Relaxed crystal structures

Tl2Cu9Se6 (P4/mmm), relaxed in r2SCAN+rVV10:
{"group": "P4/mmm", "cell": {"a": 5.483, "c": 10.305}, "sites": [["Tl", "2f", 0, 0.5, 0], ["Cu", "8r", 0.2489, 0.2489, 0.3317], ["Cu", "1b", 0, 0, 0.5], ["Se", "2e", 0, 0.5, 0.5], ["Se", "2g", 0, 0, 0.1894], ["Se", "2h", 0.5, 0.5, 0.1943]]}

TlBi2CuSe4 (R3m), relaxed in r2SCAN+rVV10:
{"group": "R3m", "cell": {"a": 4.165, "c": 42.952}, "sites": [["Tl", "3a", 0, 0, 0], ["Cu", "3a", 0, 0, 0.1797], ["Bi", "3a", 0, 0, 0.4207], ["Bi", "3a", 0, 0, 0.5725], ["Se", "3a", 0, 0, 0.1241], ["Se", "3a", 0, 0, 0.8614], ["Se", "3a", 0, 0, 0.2762], ["Se", "3a", 0, 0, 0.7121]]}

TlCuRh2Se4 (R3m), relaxed in r2SCAN+rVV10:
{"group": "R3m", "cell": {"a": 3.755, "c": 40.208}, "sites": [["Tl", "3a", 0, 0, 0], ["Cu", "3a", 0, 0, 0.1767], ["Rh", "3a", 0, 0, 0.2426], ["Rh", "3a", 0, 0, 0.7559], ["Se", "3a", 0, 0, 0.1199], ["Se", "3a", 0, 0, 0.8743], ["Se", "3a", 0, 0, 0.3909], ["Se", "3a", 0, 0, 0.6063]]}

TlCuRh2Se4 (R3m), relaxed in r2SCAN+rVV10:
{"group": "R3m", "cell": {"a": 3.74, "c": 40.856}, "sites": [["Tl", "3a", 0, 0, 0], ["Cu", "3a", 0, 0, 0.8422], ["Rh", "3a", 0, 0, 0.0894], ["Rh", "3a", 0, 0, 0.9073], ["Se", "3a", 0, 0, 0.3913], ["Se", "3a", 0, 0, 0.7863], ["Se", "3a", 0, 0, 0.2063], ["Se", "3a", 0, 0, 0.6041]]}

Tl2BiCu3Se4 (P21/m), relaxed in r2SCAN+rVV10:
{"group": "P2_1/m", "cell": {"a": 7.127, "b": 4.147, "c": 16.308, "beta": 103.95}, "sites": [["Bi", "2e", 0.7476, 0.25, -0.0011], ["Se", "2e", 0.4756, 0.25, 0.1093], ["Se", "2e", 0.0258, 0.25, 0.8939], ["Tl", "2e", 0.2009, 0.25, 0.2462], ["Tl", "2e", 0.2763, 0.25, 0.7548], ["Se", "2e", 0.9585, 0.25, 0.3975], ["Se", "2e", 0.5379, 0.25, 0.6186], ["Cu", "2e", 0.5334, 0.25, 0.4609], ["Cu", "2e", 0.8546, 0.25, 0.5756], ["Cu", "2e", 0.2126, 0.25, 0.5271]]}

Tl2BiCu3Se4 (P-1), relaxed in r2SCAN+rVV10:
{"group": "P-1", "cell": {"a": 4.116, "b": 7.308, "c": 16.133, "alpha": 100.37, "beta": 92.79, "gamma": 91.99}, "sites": [["Tl", "2i", 0.1684, 0.498, 0.2526], ["Tl", "2i", 0.2543, 0.0124, 0.7398], ["Bi", "2i", 0.2426, 0.2524, 0.4996], ["Cu", "2i", 0.1303, 0.7726, 0.0809], ["Cu", "2i", 0.2431, 0.9722, 0.9566], ["Cu", "2i", 0.4032, 0.3142, 0.0255], ["Se", "2i", 0.2543, 0.8729, 0.3937], ["Se", "2i", 0.2658, 0.1142, 0.1208], ["Se", "2i", 0.2851, 0.619, 0.607], ["Se", "2i", 0.3638, 0.387, 0.8882]]}

Tl2BiCu3Se4 (P-1), relaxed in r2SCAN+rVV10:
{"group": "P-1", "cell": {"a": 4.117, "b": 7.281, "c": 15.962, "alpha": 87.34, "beta": 85.35, "gamma": 91.39}, "sites": [["Tl", "2i", 0.0532, 0.3714, 0.2538], ["Tl", "2i", 0.3922, 0.1417, 0.741], ["Bi", "1b", 0, 0, 0.5], ["Bi", "1h", 0.5, 0.5, 0.5], ["Cu", "2i", 0.0936, 0.7302, 0.0806], ["Cu", "2i", 0.2673, 0.9953, 0.9568], ["Cu", "2i", 0.3859, 0.3036, 0.0254], ["Se", "2i", 0.0441, 0.6796, 0.3939], ["Se", "2i", 0.1985, 0.0541, 0.1201], ["Se", "2i", 0.4663, 0.8188, 0.6069], ["Se", "2i", 0.4131, 0.4456, 0.8883]]}
